Relaxed structures from a DFT study of the reaction 2 As (top layer) → As2(g) + a dimer vacancy (desorption of a group V dimer) at the two atoms of one dimer (bare As and bare As) on clean GaAs(001)-c(4×4)β, strained by +3.0% in its plane

They can include metastable forms and reference structures, such as a clean host or a free molecule. Learned potentials proposed many of the starting structures, and made any amorphous part.

A slab (As38Ga24H12), relaxed in r2SCAN+rVV10 with the first 28 atoms held:
74
Lattice="11.6343 0 0 0 11.6343 0 0 0 25" pbc="T T F"
H 0.616 0.616 6
H 6.433 0.616 6
H 2.292 2.292 6
H 8.109 2.292 6
H 5.201 5.201 6
H 11.018 5.201 6
H 0.616 6.433 6
H 6.433 6.433 6
H 2.292 8.109 6
H 8.109 8.109 6
H 5.201 11.018 6
H 11.018 11.018 6
As 1.454 1.454 6.968
As 7.271 1.454 6.968
As 4.363 4.363 6.968
As 10.18 4.363 6.968
As 1.454 7.271 6.968
As 7.271 7.271 6.968
As 4.363 10.18 6.968
As 10.18 10.18 6.968
Ga 2.909 0 8.35
Ga 8.726 0 8.35
Ga 0 2.909 8.35
Ga 5.817 2.909 8.35
Ga 2.909 5.817 8.35
Ga 8.726 5.817 8.35
Ga 0 8.726 8.35
Ga 5.817 8.726 8.35
As 4.347 1.517 9.726
As 10.181 1.469 9.726
As 1.517 4.347 9.726
As 7.298 4.329 9.719
As 4.329 7.298 9.72
As 10.197 7.324 9.723
As 1.468 10.181 9.726
As 7.324 10.197 9.723
Ga 5.85 0.06 11.05
Ga 0.06 5.85 11.05
Ga 0.05 0.051 11.132
Ga 8.801 2.957 11.11
Ga 5.775 5.774 11.051
Ga 2.956 8.801 11.111
Ga 8.881 8.881 11.112
Ga 2.969 2.969 11.185
As 7.317 7.316 12.201
As 10.302 4.369 12.414
As 4.369 10.301 12.414
As 1.501 1.501 12.518
As 7.316 1.499 12.481
As 1.499 7.316 12.481
As 4.383 4.383 12.646
As 10.288 10.287 12.649
Ga 8.765 5.882 13.51
Ga 5.882 8.765 13.51
Ga 2.964 0.053 13.925
Ga 0.054 2.964 13.925
Ga 8.876 0.278 13.972
Ga 5.769 2.738 13.971
Ga 2.739 5.769 13.972
Ga 0.277 8.874 13.972
As 7.386 4.562 15.02
As 10.079 7.271 15.018
As 4.563 7.385 15.02
As 7.271 10.078 15.018
As 4.375 1.349 15.489
As 10.266 1.677 15.483
As 1.349 4.375 15.489
As 1.676 10.265 15.482
As 6.417 6.416 16.433
As 8.228 8.228 16.441
As 9.17 3.656 16.518
As 11.004 5.487 16.512
As 3.655 9.169 16.518
As 5.486 11.002 16.511

A slab (As36Ga24H12), relaxed in r2SCAN+rVV10 with the first 28 atoms held:
72
Lattice="11.6343 0 0 0 11.6343 0 0 0 25" pbc="T T F"
H 0.616 0.616 6
H 6.433 0.616 6
H 2.292 2.292 6
H 8.109 2.292 6
H 5.201 5.201 6
H 11.018 5.201 6
H 0.616 6.433 6
H 6.433 6.433 6
H 2.292 8.109 6
H 8.109 8.109 6
H 5.201 11.018 6
H 11.018 11.018 6
As 1.454 1.454 6.968
As 7.271 1.454 6.968
As 4.363 4.363 6.968
As 10.18 4.363 6.968
As 1.454 7.271 6.968
As 7.271 7.271 6.968
As 4.363 10.18 6.968
As 10.18 10.18 6.968
Ga 2.909 0 8.35
Ga 8.726 0 8.35
Ga 0 2.909 8.35
Ga 5.817 2.909 8.35
Ga 2.909 5.817 8.35
Ga 8.726 5.817 8.35
Ga 0 8.726 8.35
Ga 5.817 8.726 8.35
As 4.353 1.509 9.724
As 10.177 1.474 9.726
As 1.509 4.353 9.724
As 7.293 4.353 9.717
As 4.353 7.293 9.717
As 10.174 7.327 9.72
As 1.474 10.177 9.726
As 7.327 10.174 9.72
Ga 5.853 0.029 11.045
Ga 0.029 5.852 11.045
Ga 0.014 0.014 11.119
Ga 8.794 2.985 11.104
Ga 5.802 5.802 11.088
Ga 2.985 8.794 11.104
Ga 8.85 8.849 11.145
Ga 3.001 3.001 11.166
As 7.316 7.316 12.33
As 1.5 1.5 12.413
As 7.314 1.497 12.415
As 10.275 4.392 12.45
As 1.498 7.314 12.415
As 4.391 10.275 12.45
As 4.418 4.417 12.637
As 10.248 10.248 12.642
Ga 8.743 5.903 13.703
Ga 5.903 8.743 13.703
Ga 2.931 0.08 13.859
Ga 8.828 0.267 13.936
Ga 5.799 2.733 13.93
Ga 0.079 2.931 13.859
Ga 2.733 5.799 13.93
Ga 0.267 8.828 13.936
As 7.53 4.274 15.048
As 4.276 7.529 15.049
As 10.339 7.138 15.069
As 7.138 10.338 15.07
As 4.227 1.523 15.395
As 10.405 1.493 15.386
As 1.524 4.227 15.394
As 1.494 10.404 15.386
As 9.322 3.471 16.429
As 11.181 5.332 16.416
As 3.472 9.322 16.429
As 5.333 11.181 16.418

A slab (As36Ga24H12), relaxed in r2SCAN+rVV10 with the first 28 atoms held:
72
Lattice="11.6343 0 0 0 11.6343 0 0 0 25" pbc="T T F"
H 0.616 0.616 6
H 6.433 0.616 6
H 2.292 2.292 6
H 8.109 2.292 6
H 5.201 5.201 6
H 11.018 5.201 6
H 0.616 6.433 6
H 6.433 6.433 6
H 2.292 8.109 6
H 8.109 8.109 6
H 5.201 11.018 6
H 11.018 11.018 6
As 1.454 1.454 6.968
As 7.271 1.454 6.968
As 4.363 4.363 6.968
As 10.18 4.363 6.968
As 1.454 7.271 6.968
As 7.271 7.271 6.968
As 4.363 10.18 6.968
As 10.18 10.18 6.968
Ga 2.909 0 8.35
Ga 8.726 0 8.35
Ga 0 2.909 8.35
Ga 5.817 2.909 8.35
Ga 2.909 5.817 8.35
Ga 8.726 5.817 8.35
Ga 0 8.726 8.35
Ga 5.817 8.726 8.35
As 4.358 1.506 9.728
As 10.179 1.471 9.718
As 1.507 4.358 9.728
As 7.289 4.362 9.718
As 4.362 7.289 9.718
As 10.175 7.324 9.729
As 1.472 10.179 9.718
As 7.324 10.175 9.729
Ga 0.014 0.014 11.113
Ga 5.845 0.029 11.064
Ga 8.788 2.969 11.076
Ga 0.029 5.846 11.063
Ga 5.831 5.831 11.114
Ga 2.97 8.788 11.077
Ga 3.037 3.037 11.155
Ga 8.855 8.855 11.155
As 1.527 1.526 12.394
As 7.32 1.502 12.409
As 10.214 4.398 12.422
As 1.502 7.32 12.41
As 7.345 7.344 12.395
As 4.397 10.214 12.423
As 4.435 4.435 12.652
As 10.253 10.253 12.652
Ga 11.606 2.855 13.774
Ga 8.672 5.789 13.775
Ga 5.79 8.672 13.775
Ga 2.854 11.606 13.775
Ga 8.765 0.238 13.94
Ga 6.057 2.95 13.939
Ga 2.95 6.057 13.939
Ga 0.238 8.765 13.94
As 4.342 1.537 15.228
As 1.537 4.342 15.228
As 10.158 7.355 15.231
As 7.355 10.158 15.232
As 10.351 1.506 15.39
As 7.323 4.535 15.392
As 4.535 7.323 15.392
As 1.505 10.35 15.391
As 11.105 5.288 15.722
As 5.287 11.104 15.718
As 9.348 3.529 16.386
As 3.53 9.347 16.386

A slab (As36Ga24H12), relaxed in r2SCAN+rVV10 with the first 28 atoms held:
72
Lattice="11.6343 0 0 0 11.6343 0 0 0 25" pbc="T T F"
H 0.616 0.616 6
H 6.433 0.616 6
H 2.292 2.292 6
H 8.109 2.292 6
H 5.201 5.201 6
H 11.018 5.201 6
H 0.616 6.433 6
H 6.433 6.433 6
H 2.292 8.109 6
H 8.109 8.109 6
H 5.201 11.018 6
H 11.018 11.018 6
As 1.454 1.454 6.968
As 7.271 1.454 6.968
As 4.363 4.363 6.968
As 10.18 4.363 6.968
As 1.454 7.271 6.968
As 7.271 7.271 6.968
As 4.363 10.18 6.968
As 10.18 10.18 6.968
Ga 2.909 0 8.35
Ga 8.726 0 8.35
Ga 0 2.909 8.35
Ga 5.817 2.909 8.35
Ga 2.909 5.817 8.35
Ga 8.726 5.817 8.35
Ga 0 8.726 8.35
Ga 5.817 8.726 8.35
As 4.353 1.51 9.716
As 10.168 1.482 9.728
As 1.51 4.353 9.716
As 7.299 4.351 9.728
As 4.351 7.3 9.728
As 10.17 7.326 9.716
As 1.482 10.168 9.728
As 7.326 10.17 9.716
Ga 5.861 0.044 11.022
Ga 0.044 5.861 11.022
Ga 8.806 2.989 11.125
Ga 5.799 5.799 11.096
Ga 2.989 8.806 11.125
Ga 11.617 11.617 11.096
Ga 3.003 3.003 11.158
Ga 8.82 8.82 11.157
As 1.476 1.475 12.388
As 7.312 1.495 12.409
As 10.272 4.454 12.428
As 1.495 7.312 12.409
As 7.292 7.292 12.387
As 4.454 10.272 12.428
As 4.415 4.415 12.644
As 10.232 10.232 12.643
Ga 3.037 0.164 13.776
Ga 0.165 3.037 13.775
Ga 8.853 5.98 13.775
Ga 5.98 8.853 13.775
Ga 8.589 0.054 13.932
Ga 5.875 2.775 13.934
Ga 2.775 5.875 13.934
Ga 0.054 8.59 13.932
As 10.301 1.475 15.22
As 7.287 4.487 15.226
As 4.487 7.288 15.226
As 1.474 10.302 15.221
As 4.291 1.516 15.395
As 1.516 4.291 15.395
As 10.106 7.332 15.395
As 7.332 10.107 15.395
As 9.364 3.549 15.689
As 3.548 9.364 15.691
As 11.12 5.303 16.374
As 5.302 11.12 16.374

A slab (As36Ga24H12), relaxed in r2SCAN+rVV10 with the first 28 atoms held:
72
Lattice="11.6343 0 0 0 11.6343 0 0 0 25" pbc="T T F"
H 0.616 0.616 6
H 6.433 0.616 6
H 2.292 2.292 6
H 8.109 2.292 6
H 5.201 5.201 6
H 11.018 5.201 6
H 0.616 6.433 6
H 6.433 6.433 6
H 2.292 8.109 6
H 8.109 8.109 6
H 5.201 11.018 6
H 11.018 11.018 6
As 1.454 1.454 6.968
As 7.271 1.454 6.968
As 4.363 4.363 6.968
As 10.18 4.363 6.968
As 1.454 7.271 6.968
As 7.271 7.271 6.968
As 4.363 10.18 6.968
As 10.18 10.18 6.968
Ga 2.909 0 8.35
Ga 8.726 0 8.35
Ga 0 2.909 8.35
Ga 5.817 2.909 8.35
Ga 2.909 5.817 8.35
Ga 8.726 5.817 8.35
Ga 0 8.726 8.35
Ga 5.817 8.726 8.35
As 4.359 1.504 9.729
As 10.168 1.484 9.728
As 1.513 4.355 9.718
As 7.302 4.35 9.728
As 4.356 7.29 9.717
As 10.172 7.33 9.718
As 1.473 10.173 9.717
As 7.321 10.176 9.73
Ga 0.057 5.875 11.028
Ga 5.837 0.02 11.063
Ga 11.625 -0.001 11.098
Ga 8.816 2.998 11.123
Ga 5.816 5.807 11.099
Ga 2.957 8.774 11.087
Ga 3.03 3.024 11.154
Ga 8.842 8.847 11.155
As 1.499 1.504 12.373
As 7.318 1.5 12.43
As 10.28 4.462 12.431
As 1.498 7.315 12.415
As 7.321 7.317 12.374
As 4.388 10.207 12.43
As 4.409 4.447 12.656
As 10.265 10.226 12.656
Ga 0.203 3.063 13.768
Ga 8.88 6.019 13.769
Ga 5.773 8.628 13.764
Ga 2.81 11.592 13.764
Ga 8.704 0.124 13.909
Ga 5.943 2.888 13.909
Ga 2.841 5.989 13.994
Ga 0.172 8.658 13.994
As 4.283 1.518 15.278
As 10.364 1.501 15.273
As 7.313 4.547 15.277
As 7.343 10.097 15.284
As 1.544 4.337 15.376
As 4.49 7.3 15.372
As 10.155 7.359 15.378
As 1.48 10.308 15.371
As 9.413 3.598 15.615
As 5.239 11.051 15.588
As 11.143 5.324 16.364
As 3.519 9.339 16.362
